Relaxed structures: P63/mmc Ti2AlC(0001) on P4/nmm WO3(001)

10 cells of Ti2AlC(0001) on 3 of WO3(001), with [1-100] along [100]; the film is strained by +4.2% and +0.3% in the plane and −1.0% along its normal. The learned potential PET-MAD placed the film on the substrate, for up to three pairs of terminations. DFT then relaxed up to 6 Å on each side of the interface, with the rest of the substrate held and the rest of the film rigid, and the same atoms of each slab alone.

The interface (20 Al, 20 C, 108 O, 40 Ti and 36 W atoms), relaxed in r2SCAN+rVV10:
224
Lattice="5.3025 0 0 0 15.9074 0 0 0 50.4" pbc="T T F"
O 0 2.65 7.455
O 0 7.953 7.455
O 0 13.255 7.455
W 0.006 2.653 9.14
W 0.006 7.956 9.14
W 0.006 13.258 9.14
O 1.351 1.299 9.415
O 3.949 1.298 9.417
O 1.346 4.006 9.405
O 3.942 3.998 9.405
O 1.351 6.601 9.415
O 3.949 6.601 9.417
O 1.346 9.309 9.405
O 3.942 9.301 9.405
O 1.351 11.904 9.415
O 3.949 11.903 9.417
O 1.346 14.611 9.405
O 3.942 14.603 9.405
W 2.656 0.001 9.831
W 2.656 5.304 9.831
W 2.656 10.606 9.831
O 5.3 2.655 11.463
O 2.653 5.3 11.549
O 5.3 7.958 11.463
O 2.653 10.602 11.549
O 5.3 13.26 11.463
O 2.653 15.905 11.549
W 0 2.651 13.218
W 0 7.954 13.218
W 0 13.256 13.218
O 1.326 1.326 13.474
O 3.977 1.326 13.474
O 1.326 3.977 13.474
O 3.977 3.977 13.474
O 1.326 6.628 13.474
O 3.977 6.628 13.474
O 1.326 9.279 13.474
O 3.977 9.279 13.474
O 1.326 11.931 13.474
O 3.977 11.931 13.474
O 1.326 14.582 13.474
O 3.977 14.582 13.474
W 2.651 0 13.731
W 2.651 5.303 13.731
W 2.651 10.605 13.731
O 0 2.651 15.385
O 0 7.954 15.385
O 0 13.256 15.385
O 2.651 0 15.484
O 2.651 5.303 15.484
O 2.651 10.605 15.484
W 0 2.651 17.138
W 0 7.954 17.138
W 0 13.256 17.138
O 1.326 1.326 17.395
O 3.977 1.326 17.395
O 1.326 3.977 17.395
O 3.977 3.977 17.395
O 1.326 6.628 17.395
O 3.977 6.628 17.395
O 1.326 9.279 17.395
O 3.977 9.279 17.395
O 1.326 11.931 17.395
O 3.977 11.931 17.395
O 1.326 14.582 17.395
O 3.977 14.582 17.395
W 2.651 0 17.651
W 2.651 5.303 17.651
W 2.651 10.605 17.651
O 0 2.651 19.305
O 0 7.954 19.305
O 0 13.256 19.305
O 2.651 0 19.404
O 2.651 5.303 19.404
O 2.651 10.605 19.404
W 0 2.651 21.058
W 0 7.954 21.058
W 0 13.256 21.058
O 1.326 1.326 21.315
O 3.977 1.326 21.315
O 1.326 3.977 21.315
O 3.977 3.977 21.315
O 1.326 6.628 21.315
O 3.977 6.628 21.315
O 1.326 9.279 21.315
O 3.977 9.279 21.315
O 1.326 11.931 21.315
O 3.977 11.931 21.315
O 1.326 14.582 21.315
O 3.977 14.582 21.315
W 2.651 0 21.571
W 2.651 5.303 21.571
W 2.651 10.605 21.571
O 0 2.651 23.226
O 0 7.954 23.226
O 0 13.256 23.226
O 2.651 0 23.325
O 2.651 5.303 23.325
O 2.651 10.605 23.325
W 0 2.651 24.979
W 0 7.954 24.979
W 0 13.256 24.979
O 1.326 1.326 25.235
O 3.977 1.326 25.235
O 1.326 3.977 25.235
O 3.977 3.977 25.235
O 1.326 6.628 25.235
O 3.977 6.628 25.235
O 1.326 9.279 25.235
O 3.977 9.279 25.235
O 1.326 11.931 25.235
O 3.977 11.931 25.235
O 1.326 14.582 25.235
O 3.977 14.582 25.235
W 2.652 5.283 25.282
W 2.648 15.895 25.296
W 2.668 10.586 25.388
O 0.343 2.72 27.182
O 2.697 5.049 27.238
O 5.037 13.714 27.223
O 2.548 15.777 27.225
O 5.075 8.354 27.255
O 2.83 10.438 27.269
O 1.414 12.132 28.398
O 3.821 1.677 28.642
O 1.13 6.731 28.664
W 1.788 5.007 28.788
W 0.193 2.737 28.942
W 0.122 13.338 28.875
W 2.767 0.214 28.996
W 0.009 8.214 28.971
W 2.659 10.834 29.101
O 4.257 11.924 29.448
O 1.054 1.036 29.474
O 1.121 9.624 29.601
O 4.022 14.807 29.563
O 3.737 9.182 29.684
O 1.913 3.331 29.79
O 1.391 14.414 29.81
O 4.687 3.812 30.462
O 4.782 7.072 30.516
O 2.143 5.603 30.619
O 2.071 11.867 30.679
O 3.188 0.855 30.811
Ti 1.353 0.78 31.731
Ti 1.248 3.997 31.717
Ti 3.892 5.496 31.699
Ti 3.926 8.63 31.683
Ti 1.282 10.333 31.706
Ti 3.864 11.929 31.651
Ti 1.33 13.438 31.682
Ti 3.946 15.131 31.703
Ti 3.922 2.423 31.766
Ti 1.202 6.991 31.771
C 0.395 2.339 32.824
C 0.356 8.685 32.809
C 3.022 10.302 32.817
C 0.396 11.883 32.841
C 3.057 13.486 32.807
C 0.409 15.105 32.781
C 3.024 3.95 32.885
C 0.374 5.52 32.905
C 3.029 7.106 32.859
C 3.02 0.748 33.118
Ti 2.141 8.701 33.938
Ti 4.795 10.299 33.923
Ti 4.833 13.484 33.931
Ti 4.829 0.76 34.002
Ti 2.138 2.372 34.012
Ti 4.815 3.937 34.014
Ti 2.172 5.52 34.03
Ti 4.785 7.109 34.02
Ti 2.165 11.892 34.012
Ti 2.148 15.032 33.993
Al 1.301 0.756 36.23
Al 3.953 2.347 36.23
Al 1.301 3.937 36.23
Al 3.953 5.528 36.23
Al 1.301 7.119 36.23
Al 3.953 8.71 36.23
Al 1.301 10.3 36.23
Al 3.953 11.891 36.23
Al 1.301 13.482 36.23
Al 3.953 15.073 36.23
Ti 4.824 0.754 38.453
Ti 2.173 2.344 38.453
Ti 4.824 3.935 38.453
Ti 2.173 5.526 38.453
Ti 4.824 7.117 38.453
Ti 2.173 8.707 38.453
Ti 4.824 10.298 38.453
Ti 2.173 11.889 38.453
Ti 4.824 13.479 38.453
Ti 2.173 15.07 38.453
C 3.055 0.754 39.584
C 0.404 2.345 39.584
C 3.055 3.936 39.584
C 0.404 5.526 39.584
C 3.055 7.117 39.584
C 0.404 8.708 39.584
C 3.055 10.299 39.584
C 0.404 11.889 39.584
C 3.055 13.48 39.584
C 0.404 15.071 39.584
Ti 1.284 0.754 40.727
Ti 3.936 2.344 40.727
Ti 1.284 3.935 40.727
Ti 3.936 5.526 40.727
Ti 1.284 7.117 40.727
Ti 3.936 8.707 40.727
Ti 1.284 10.298 40.727
Ti 3.936 11.889 40.727
Ti 1.284 13.48 40.727
Ti 3.936 15.07 40.727
Al 4.808 0.755 42.935
Al 2.156 2.346 42.935
Al 4.808 3.937 42.935
Al 2.156 5.527 42.935
Al 4.808 7.118 42.935
Al 2.156 8.709 42.935
Al 4.808 10.3 42.935
Al 2.156 11.89 42.935
Al 4.808 13.481 42.935
Al 2.156 15.072 42.935

The strained slab of P63/mmc Ti2AlC(0001) alone (20 Al, 20 C and 40 Ti atoms), relaxed in r2SCAN+rVV10:
80
Lattice="5.3025 0 0 0 15.9074 0 0 0 25.6" pbc="T T F"
Ti 1.315 1.012 7.198
Ti 3.966 2.603 7.198
Ti 1.315 4.194 7.198
Ti 3.966 5.784 7.198
Ti 1.315 7.375 7.198
Ti 3.966 8.966 7.198
Ti 1.315 10.557 7.198
Ti 3.966 12.147 7.198
Ti 1.315 13.738 7.198
Ti 3.966 15.329 7.198
C 3.09 1.012 8.271
C 0.439 2.603 8.271
C 3.09 4.194 8.271
C 0.439 5.784 8.271
C 3.09 7.375 8.271
C 0.439 8.966 8.271
C 3.09 10.557 8.271
C 0.439 12.147 8.271
C 3.09 13.738 8.271
C 0.439 15.329 8.271
Ti 4.86 1.012 9.441
Ti 2.209 2.603 9.441
Ti 4.86 4.194 9.441
Ti 2.209 5.784 9.441
Ti 4.86 7.375 9.441
Ti 2.209 8.966 9.441
Ti 4.86 10.557 9.441
Ti 2.209 12.147 9.441
Ti 4.86 13.738 9.441
Ti 2.209 15.329 9.441
Al 1.355 1.013 11.68
Al 4.006 2.604 11.68
Al 1.355 4.194 11.68
Al 4.006 5.785 11.68
Al 1.355 7.376 11.68
Al 4.006 8.967 11.68
Al 1.355 10.557 11.68
Al 4.006 12.148 11.68
Al 1.355 13.739 11.68
Al 4.006 15.33 11.68
Ti 4.878 1.011 13.903
Ti 2.227 2.601 13.903
Ti 4.878 4.192 13.903
Ti 2.227 5.783 13.903
Ti 4.878 7.374 13.903
Ti 2.227 8.964 13.903
Ti 4.878 10.555 13.903
Ti 2.227 12.146 13.903
Ti 4.878 13.737 13.903
Ti 2.227 15.327 13.903
C 3.109 1.011 15.035
C 0.457 2.602 15.035
C 3.109 4.193 15.035
C 0.457 5.783 15.035
C 3.109 7.374 15.035
C 0.457 8.965 15.035
C 3.109 10.556 15.035
C 0.457 12.146 15.035
C 3.109 13.737 15.035
C 0.457 15.328 15.035
Ti 1.338 1.011 16.178
Ti 3.989 2.602 16.178
Ti 1.338 4.192 16.178
Ti 3.989 5.783 16.178
Ti 1.338 7.374 16.178
Ti 3.989 8.964 16.178
Ti 1.338 10.555 16.178
Ti 3.989 12.146 16.178
Ti 1.338 13.737 16.178
Ti 3.989 15.327 16.178
Al 4.861 1.012 18.386
Al 2.21 2.603 18.386
Al 4.861 4.194 18.386
Al 2.21 5.785 18.386
Al 4.861 7.375 18.386
Al 2.21 8.966 18.386
Al 4.861 10.557 18.386
Al 2.21 12.147 18.386
Al 4.861 13.738 18.386
Al 2.21 15.329 18.386

The interface (20 Al, 20 C, 108 O, 40 Ti and 36 W atoms), relaxed in r2SCAN+rVV10:
224
Lattice="5.3025 0 0 0 15.9074 0 0 0 50.4" pbc="T T F"
O 0 2.65 7.607
O 0 7.953 7.607
O 0 13.255 7.607
W 0.006 2.653 9.291
W 0.006 7.956 9.291
W 0.006 13.258 9.291
O 1.351 1.299 9.566
O 3.949 1.298 9.568
O 1.346 4.006 9.556
O 3.942 3.998 9.556
O 1.351 6.601 9.566
O 3.949 6.601 9.568
O 1.346 9.309 9.556
O 3.942 9.301 9.556
O 1.351 11.904 9.566
O 3.949 11.903 9.568
O 1.346 14.611 9.556
O 3.942 14.603 9.556
W 2.656 0.001 9.982
W 2.656 5.304 9.982
W 2.656 10.606 9.982
O 5.3 2.655 11.614
O 5.3 7.958 11.614
O 5.3 13.26 11.614
O 2.653 5.3 11.7
O 2.653 10.602 11.7
O 2.653 15.905 11.7
W 0 2.651 13.369
W 0 7.954 13.369
W 0 13.256 13.369
O 1.326 1.326 13.626
O 3.977 1.326 13.626
O 1.326 3.977 13.626
O 3.977 3.977 13.626
O 1.326 6.628 13.626
O 3.977 6.628 13.626
O 1.326 9.279 13.626
O 3.977 9.279 13.626
O 1.326 11.931 13.626
O 3.977 11.931 13.626
O 1.326 14.582 13.626
O 3.977 14.582 13.626
W 2.651 0 13.882
W 2.651 5.303 13.882
W 2.651 10.605 13.882
O 0 2.651 15.536
O 0 7.954 15.536
O 0 13.256 15.536
O 2.651 0 15.635
O 2.651 5.303 15.635
O 2.651 10.605 15.635
W 0 2.651 17.289
W 0 7.954 17.289
W 0 13.256 17.289
O 1.326 1.326 17.546
O 3.977 1.326 17.546
O 1.326 3.977 17.546
O 3.977 3.977 17.546
O 1.326 6.628 17.546
O 3.977 6.628 17.546
O 1.326 9.279 17.546
O 3.977 9.279 17.546
O 1.326 11.931 17.546
O 3.977 11.931 17.546
O 1.326 14.582 17.546
O 3.977 14.582 17.546
W 2.651 0 17.802
W 2.651 5.303 17.802
W 2.651 10.605 17.802
O 0 2.651 19.456
O 0 7.954 19.456
O 0 13.256 19.456
O 2.651 0 19.555
O 2.651 5.303 19.555
O 2.651 10.605 19.555
W 0 2.651 21.209
W 0 7.954 21.209
W 0 13.256 21.209
O 1.326 1.326 21.466
O 3.977 1.326 21.466
O 1.326 3.977 21.466
O 3.977 3.977 21.466
O 1.326 6.628 21.466
O 3.977 6.628 21.466
O 1.326 9.279 21.466
O 3.977 9.279 21.466
O 1.326 11.931 21.466
O 3.977 11.931 21.466
O 1.326 14.582 21.466
O 3.977 14.582 21.466
W 2.651 0 21.723
W 2.651 5.303 21.723
W 2.651 10.605 21.723
O 0 2.651 23.377
O 0 7.954 23.377
O 0 13.256 23.377
O 2.651 0 23.476
O 2.651 5.303 23.476
O 2.651 10.605 23.476
W 0 2.651 25.13
W 0 7.954 25.13
W 0 13.256 25.13
O 1.326 1.326 25.386
O 3.977 1.326 25.386
O 1.326 3.977 25.386
O 3.977 3.977 25.386
W 2.662 5.295 25.447
O 1.326 6.628 25.386
O 3.977 6.628 25.386
O 1.326 9.279 25.386
O 3.977 9.279 25.386
W 2.662 10.612 25.447
O 1.326 11.931 25.386
O 3.977 11.931 25.386
O 1.326 14.582 25.386
O 3.977 14.582 25.386
W 2.638 0 25.576
O 4.97 7.954 27.239
O 2.529 -0.001 27.412
O 0.156 2.952 27.402
O 2.785 5.121 27.432
O 2.785 10.785 27.432
O 0.156 12.953 27.401
O 1.239 6.652 28.871
O 1.241 9.248 28.871
O 3.928 1.382 29.008
W 5.193 7.951 28.984
O 3.926 14.519 29.01
W 5.152 2.695 29.086
W 5.152 13.206 29.086
W 2.487 5.377 29.185
W 2.487 10.524 29.185
W 2.617 15.904 29.333
O 3.958 6.533 29.737
O 3.959 9.369 29.737
O 1.215 1.508 29.768
O 1.214 14.394 29.769
O 3.749 3.792 29.892
O 1.073 4.223 29.898
O 1.073 11.678 29.898
O 3.748 12.109 29.892
O 2.081 6.224 31.326
O 2.081 9.677 31.326
O 2.17 15.904 31.501
Al 1.222 1.636 31.647
Al 3.959 6.437 31.647
Al 1.192 7.951 31.628
Al 3.96 9.464 31.646
Al 1.221 14.265 31.647
Al 3.713 3.314 31.71
Al 1.058 4.647 31.71
Al 1.058 11.254 31.71
Al 3.713 12.587 31.71
Al 4.051 15.906 31.682
Ti 4.746 1.6 33.762
Ti 2.064 3.178 33.798
Ti 4.721 4.807 33.81
Ti 2.066 6.382 33.803
Ti 4.737 7.951 33.793
Ti 2.066 9.519 33.803
Ti 4.721 11.094 33.81
Ti 2.064 12.723 33.798
Ti 4.745 14.302 33.762
Ti 2.094 15.904 33.789
C 2.967 1.578 34.934
C 0.307 3.186 34.939
C 2.954 4.782 34.949
C 2.954 11.118 34.949
C 0.307 12.715 34.939
C 2.967 14.323 34.934
C 0.323 15.904 34.931
C 0.317 6.368 34.961
C 2.951 7.95 34.967
C 0.317 9.533 34.961
Ti 1.189 1.588 36.057
Ti 3.84 3.177 36.052
Ti 1.189 4.768 36.066
Ti 3.84 6.366 36.072
Ti 1.187 7.95 36.084
Ti 3.84 9.534 36.072
Ti 1.189 11.133 36.066
Ti 3.84 12.724 36.052
Ti 1.189 14.313 36.057
Ti 3.857 15.904 36.053
Al 4.701 1.588 38.325
Al 2.05 3.178 38.325
Al 4.701 4.769 38.325
Al 2.05 6.36 38.325
Al 4.701 7.951 38.325
Al 2.05 9.541 38.325
Al 4.701 11.132 38.325
Al 2.05 12.723 38.325
Al 4.701 14.314 38.325
Al 2.05 15.904 38.325
Ti 1.18 1.587 40.555
Ti 3.831 3.177 40.555
Ti 1.18 4.768 40.555
Ti 3.831 6.359 40.555
Ti 1.18 7.95 40.555
Ti 3.831 9.54 40.555
Ti 1.18 11.131 40.555
Ti 3.831 12.722 40.555
Ti 1.18 14.313 40.555
Ti 3.831 15.903 40.555
C 2.951 1.588 41.696
C 0.3 3.178 41.696
C 2.951 4.769 41.696
C 0.3 6.36 41.696
C 2.951 7.951 41.696
C 0.3 9.541 41.696
C 2.951 11.132 41.696
C 0.3 12.723 41.696
C 2.951 14.314 41.696
C 0.3 15.904 41.696
Ti 4.721 1.586 42.795
Ti 2.069 3.177 42.795
Ti 4.721 4.768 42.795
Ti 2.069 6.358 42.795
Ti 4.721 7.949 42.795
Ti 2.069 9.54 42.795
Ti 4.721 11.131 42.795
Ti 2.069 12.721 42.795
Ti 4.721 14.312 42.795
Ti 2.069 15.903 42.795

The strained slab of P63/mmc Ti2AlC(0001) alone (20 Al, 20 C and 40 Ti atoms), relaxed in r2SCAN+rVV10:
80
Lattice="5.3025 0 0 0 15.9074 0 0 0 25.6" pbc="T T F"
Al 1.365 1.583 7.193
Al 4.016 3.173 7.193
Al 1.365 4.764 7.193
Al 4.016 6.354 7.193
Al 1.365 7.945 7.193
Al 4.016 9.536 7.193
Al 1.365 11.127 7.193
Al 4.016 12.717 7.193
Al 1.365 14.308 7.193
Al 4.016 15.899 7.193
Ti 4.878 1.582 9.385
Ti 2.227 3.173 9.385
Ti 4.878 4.763 9.385
Ti 2.227 6.354 9.385
Ti 4.878 7.945 9.385
Ti 2.227 9.536 9.385
Ti 4.878 11.126 9.385
Ti 2.227 12.717 9.385
Ti 4.878 14.308 9.385
Ti 2.227 15.899 9.385
C 3.109 1.582 10.535
C 0.458 3.173 10.535
C 3.109 4.763 10.535
C 0.458 6.354 10.535
C 3.109 7.945 10.535
C 0.458 9.536 10.535
C 3.109 11.126 10.535
C 0.458 12.717 10.535
C 3.109 14.308 10.535
C 0.458 15.899 10.535
Ti 1.338 1.582 11.653
Ti 3.989 3.173 11.653
Ti 1.338 4.763 11.653
Ti 3.989 6.354 11.653
Ti 1.338 7.945 11.653
Ti 3.989 9.536 11.653
Ti 1.338 11.126 11.653
Ti 3.989 12.717 11.653
Ti 1.338 14.308 11.653
Ti 3.989 15.899 11.653
Al 4.849 1.582 13.918
Al 2.197 3.173 13.918
Al 4.849 4.764 13.918
Al 2.197 6.354 13.918
Al 4.849 7.945 13.918
Al 2.197 9.536 13.918
Al 4.849 11.126 13.918
Al 2.197 12.717 13.918
Al 4.849 14.308 13.918
Al 2.197 15.899 13.918
Ti 1.327 1.581 16.147
Ti 3.978 3.172 16.147
Ti 1.327 4.762 16.147
Ti 3.978 6.353 16.147
Ti 1.327 7.944 16.147
Ti 3.978 9.535 16.147
Ti 1.327 11.125 16.147
Ti 3.978 12.716 16.147
Ti 1.327 14.307 16.147
Ti 3.978 15.898 16.147
C 3.098 1.582 17.288
C 0.447 3.173 17.288
C 3.098 4.763 17.288
C 0.447 6.354 17.288
C 3.098 7.945 17.288
C 0.447 9.536 17.288
C 3.098 11.126 17.288
C 0.447 12.717 17.288
C 3.098 14.308 17.288
C 0.447 15.899 17.288
Ti 4.868 1.58 18.387
Ti 2.217 3.171 18.387
Ti 4.868 4.762 18.387
Ti 2.217 6.353 18.387
Ti 4.868 7.943 18.387
Ti 2.217 9.534 18.387
Ti 4.868 11.125 18.387
Ti 2.217 12.716 18.387
Ti 4.868 14.306 18.387
Ti 2.217 15.897 18.387
